Relaxed structures: Pm-3n Mo3Si(100) on P63mc AlN(10-10)

2 cells of Mo3Si(100) on 3 of AlN(10-10), with [010] along [0001]; the film is strained by +1.8% and −4.8% in the plane and +0.8% along its normal. The learned potential PET-MAD placed the film on the substrate, for up to three pairs of terminations. DFT then relaxed up to 6 Å on each side of the interface, with the rest of the substrate held and the rest of the film rigid, and the same atoms of each slab alone.

The interface (42 Al, 30 Mo, 42 N and 10 Si atoms), relaxed in r2SCAN+rVV10:
124
Lattice="0 4.9718 0 -9.3047 0 0 0 0 43.2" pbc="T T F"
N -6.205 3.088 6.663
N -3.103 3.088 6.663
N -0.002 3.088 6.663
Al -6.206 4.838 6.859
Al -3.104 4.838 6.859
Al -0.003 4.838 6.859
Al -7.755 2.504 7.429
Al -4.653 2.504 7.429
Al -1.552 2.504 7.429
N -7.756 0.605 7.492
N -4.655 0.605 7.492
N -1.553 0.605 7.492
N -7.755 3.065 9.303
N -4.654 3.065 9.303
N -1.552 3.065 9.303
Al -7.755 4.949 9.339
Al -4.654 4.949 9.339
Al -1.552 4.949 9.339
N -6.205 0.586 10.189
N -3.103 0.586 10.189
N -0.002 0.586 10.189
Al -6.204 2.49 10.185
Al -3.103 2.49 10.185
Al -0.001 2.49 10.185
N -6.203 3.066 11.983
N -3.102 3.066 11.983
N 0 3.066 11.983
Al -6.203 4.963 11.983
Al -3.102 4.963 11.983
Al 0 4.963 11.983
N -7.754 0.58 12.879
N -4.652 0.58 12.879
N -1.551 0.58 12.879
Al -7.754 2.478 12.879
Al -4.652 2.478 12.879
Al -1.551 2.478 12.879
N -7.754 3.066 14.669
N -4.652 3.066 14.669
N -1.551 3.066 14.669
Al -7.754 4.963 14.669
Al -4.652 4.963 14.669
Al -1.551 4.963 14.669
N -6.203 0.58 15.565
N -3.102 0.58 15.565
N 0 0.58 15.565
Al -6.203 2.478 15.565
Al -3.102 2.478 15.565
Al 0 2.478 15.565
N -6.203 3.066 17.355
N -3.102 3.066 17.355
N 0 3.066 17.355
Al -6.203 4.963 17.355
Al -3.102 4.963 17.355
Al 0 4.963 17.355
N -7.754 0.58 18.251
N -4.652 0.58 18.251
N -1.551 0.58 18.251
Al -7.754 2.478 18.251
Al -4.652 2.478 18.251
Al -1.551 2.478 18.251
N -7.737 3.064 20.045
N -4.651 3.071 20.04
N -1.566 3.064 20.046
Al -7.74 4.963 20.043
Al -4.653 4.966 20.046
Al -1.564 4.964 20.044
N 0.001 0.583 20.897
Al 0.001 2.471 20.901
N -6.19 0.582 20.956
N -3.115 0.58 20.957
Al -6.183 2.479 20.952
Al -3.12 2.477 20.954
N -6.178 3.084 22.749
N -0.001 3.086 22.686
Al -0.001 4.96 22.684
N -3.128 3.084 22.751
Al -6.183 4.971 22.763
Al -3.123 4.971 22.764
N -7.777 0.615 23.52
N -1.529 0.616 23.518
Al -7.771 2.471 23.54
Al -1.534 2.471 23.541
N -4.653 0.619 23.724
Al -4.654 2.53 23.792
Mo -8.139 0.505 25.655
Mo -1.175 0.505 25.654
Mo -5.804 0.522 25.796
Mo -3.511 0.519 25.797
Si -6.945 3.04 25.856
Si -2.37 3.04 25.856
Mo -4.658 3.01 26.599
Mo -0.005 2.996 26.595
Si -4.657 0.517 28.111
Si -0.005 0.519 28.089
Mo -6.986 1.749 28.116
Mo -2.329 1.749 28.115
Mo -6.989 4.263 28.128
Mo -2.326 4.263 28.127
Mo -4.657 3.003 29.236
Mo -0.005 3.005 29.207
Mo -8.147 0.515 30.537
Mo -5.82 0.517 30.538
Mo -3.494 0.515 30.537
Mo -1.168 0.517 30.538
Si -6.983 3.002 30.538
Si -2.331 3.002 30.538
Mo -4.657 3.002 31.751
Mo -0.004 3.002 31.751
Si -4.657 0.518 32.987
Si -0.005 0.518 32.987
Mo -6.983 1.758 32.983
Mo -2.33 1.758 32.983
Mo -6.983 4.239 32.977
Mo -2.331 4.239 32.977
Mo -4.656 3.004 34.234
Mo -0.004 3.004 34.234
Mo -8.138 0.532 35.374
Mo -5.83 0.53 35.381
Mo -3.486 0.532 35.374
Mo -1.177 0.53 35.381
Si -6.985 3.018 35.54
Si -2.333 3.018 35.54
Mo -4.657 2.927 36.574
Mo -0.005 2.927 36.574

The strained slab of Pm-3n Mo3Si(100) alone (30 Mo and 10 Si atoms), relaxed in r2SCAN+rVV10:
40
Lattice="0 4.9718 0 -9.3047 0 0 0 0 24" pbc="T T F"
Si -7.409 2.991 6.525
Si -2.756 2.991 6.525
Mo -8.56 0.503 6.659
Mo -6.258 0.505 6.659
Mo -3.907 0.504 6.659
Mo -1.605 0.505 6.659
Mo -5.082 2.99 7.492
Mo -0.43 2.99 7.492
Si -5.082 0.505 8.97
Si -0.43 0.505 8.97
Mo -7.409 1.753 8.964
Mo -2.756 1.753 8.964
Mo -7.409 4.23 8.966
Mo -2.756 4.23 8.966
Mo -5.082 2.99 10.104
Mo -0.43 2.99 10.104
Mo -8.572 0.505 11.392
Mo -6.245 0.507 11.392
Mo -3.92 0.505 11.392
Mo -1.593 0.507 11.392
Si -7.408 2.992 11.393
Si -2.756 2.992 11.393
Mo -5.082 2.991 12.605
Mo -0.43 2.991 12.605
Si -5.082 0.508 13.842
Si -0.43 0.508 13.842
Mo -7.408 1.748 13.837
Mo -2.756 1.748 13.837
Mo -7.409 4.229 13.832
Mo -2.756 4.229 13.832
Mo -5.081 2.994 15.089
Mo -0.429 2.994 15.089
Mo -8.563 0.522 16.229
Mo -6.255 0.52 16.236
Mo -3.911 0.522 16.229
Mo -1.603 0.52 16.236
Si -7.411 3.008 16.395
Si -2.758 3.008 16.395
Mo -5.083 2.917 17.428
Mo -0.43 2.917 17.428

The interface (42 Al, 30 Mo, 42 N and 10 Si atoms), relaxed in r2SCAN+rVV10:
124
Lattice="0 4.9718 0 -9.3047 0 0 0 0 43.2" pbc="T T F"
N -6.205 3.088 6.928
N -3.103 3.088 6.928
N -0.002 3.088 6.928
Al -6.206 4.838 7.124
Al -3.104 4.838 7.124
Al -0.003 4.838 7.124
Al -7.755 2.504 7.694
Al -4.653 2.504 7.694
Al -1.552 2.504 7.694
N -7.756 0.605 7.757
N -4.655 0.605 7.757
N -1.553 0.605 7.757
N -7.755 3.065 9.567
N -4.654 3.065 9.567
N -1.552 3.065 9.567
Al -7.755 4.949 9.603
Al -4.654 4.949 9.603
Al -1.552 4.949 9.603
Al -6.204 2.49 10.449
Al -3.103 2.49 10.449
Al -0.001 2.49 10.449
N -6.205 0.586 10.453
N -3.103 0.586 10.453
N -0.002 0.586 10.453
N -6.203 3.066 12.248
N -3.102 3.066 12.248
N 0 3.066 12.248
Al -6.203 4.963 12.248
Al -3.102 4.963 12.248
Al 0 4.963 12.248
N -7.754 0.58 13.143
N -4.652 0.58 13.143
N -1.551 0.58 13.143
Al -7.754 2.478 13.143
Al -4.652 2.478 13.143
Al -1.551 2.478 13.143
N -7.754 3.066 14.934
N -4.652 3.066 14.934
N -1.551 3.066 14.934
Al -7.754 4.963 14.934
Al -4.652 4.963 14.934
Al -1.551 4.963 14.934
N -6.203 0.58 15.829
N -3.102 0.58 15.829
N 0 0.58 15.829
Al -6.203 2.478 15.829
Al -3.102 2.478 15.829
Al 0 2.478 15.829
N -6.203 3.066 17.62
N -3.102 3.066 17.62
N 0 3.066 17.62
Al -6.203 4.963 17.62
Al -3.102 4.963 17.62
Al 0 4.963 17.62
N -7.754 0.58 18.515
N -4.652 0.58 18.515
N -1.551 0.58 18.515
Al -7.754 2.478 18.515
Al -4.652 2.478 18.515
Al -1.551 2.478 18.515
N -7.74 3.07 20.318
N -4.667 3.07 20.318
N -1.552 3.054 20.309
Al -7.756 4.963 20.292
Al -4.651 4.964 20.292
Al -1.551 4.955 20.319
N -9.286 0.567 21.195
N -6.203 0.608 21.174
N -3.121 0.566 21.195
Al -9.296 2.461 21.2
Al -3.112 2.461 21.2
Al -6.203 2.507 21.259
Al -6.203 0.054 22.924
N -9.284 3.039 22.982
N -3.123 3.04 22.983
Al -9.234 4.928 22.991
Al -3.174 4.928 22.991
N -6.204 3.113 23.127
N -1.552 0.565 23.715
Al -1.551 2.423 23.845
N -7.719 0.585 23.933
N -4.688 0.585 23.936
Al -7.811 2.468 24.042
Al -4.597 2.47 24.043
Mo -6.209 4.564 25.436
Mo -1.556 4.594 25.517
Mo -8.513 0.709 26.494
Mo -3.905 0.708 26.491
Si -1.557 2.074 26.531
Si -6.209 2.023 26.628
Mo -8.524 3.204 26.687
Mo -3.894 3.204 26.687
Mo -6.21 4.447 27.85
Mo -1.557 4.431 27.903
Mo -7.376 1.955 29.067
Mo -5.043 1.955 29.067
Mo -2.712 1.958 29.062
Mo -0.402 1.958 29.061
Si -8.53 4.465 29.063
Si -3.89 4.466 29.062
Mo -6.21 4.445 30.333
Mo -1.557 4.452 30.337
Mo -8.535 0.721 31.541
Mo -3.883 0.721 31.541
Si -6.21 1.961 31.54
Si -1.557 1.961 31.54
Mo -8.536 3.203 31.541
Mo -3.884 3.203 31.541
Mo -6.209 4.446 32.79
Mo -1.557 4.446 32.79
Mo -7.367 1.96 33.944
Mo -5.052 1.962 33.943
Mo -2.715 1.96 33.944
Mo -0.4 1.962 33.943
Si -8.535 4.448 33.955
Si -3.882 4.448 33.955
Mo -6.207 4.446 35.399
Mo -1.554 4.446 35.399
Mo -8.534 0.749 36.234
Mo -3.882 0.749 36.234
Mo -8.532 3.169 36.234
Mo -3.88 3.169 36.234
Si -6.209 1.96 36.349
Si -1.556 1.96 36.349

The strained slab of Pm-3n Mo3Si(100) alone (30 Mo and 10 Si atoms), relaxed in r2SCAN+rVV10:
40
Lattice="0 4.9718 0 -9.3047 0 0 0 0 24" pbc="T T F"
Mo -6.238 4.411 6.609
Mo -1.548 4.41 6.606
Si -6.216 1.925 7.522
Si -1.564 1.925 7.525
Mo -8.542 0.67 7.728
Mo -3.892 0.675 7.73
Mo -8.542 3.181 7.728
Mo -3.892 3.175 7.73
Mo -6.216 4.412 8.929
Mo -1.567 4.412 8.927
Mo -7.379 1.926 10.117
Mo -5.056 1.926 10.115
Mo -2.727 1.926 10.115
Mo -0.403 1.926 10.118
Si -8.544 4.411 10.143
Si -3.891 4.411 10.141
Mo -6.216 4.411 11.41
Mo -1.566 4.411 11.409
Mo -8.543 0.684 12.607
Mo -3.891 0.684 12.607
Si -6.217 1.925 12.606
Si -1.565 1.925 12.606
Mo -8.544 3.167 12.607
Mo -3.892 3.167 12.607
Mo -6.217 4.41 13.856
Mo -1.564 4.41 13.856
Mo -7.375 1.924 15.01
Mo -5.06 1.926 15.009
Mo -2.723 1.924 15.01
Mo -0.407 1.926 15.009
Si -8.542 4.412 15.021
Si -3.89 4.412 15.021
Mo -6.214 4.41 16.465
Mo -1.562 4.41 16.465
Mo -8.542 0.713 17.3
Mo -3.889 0.713 17.3
Mo -8.54 3.133 17.3
Mo -3.887 3.133 17.3
Si -6.216 1.923 17.415
Si -1.564 1.923 17.415
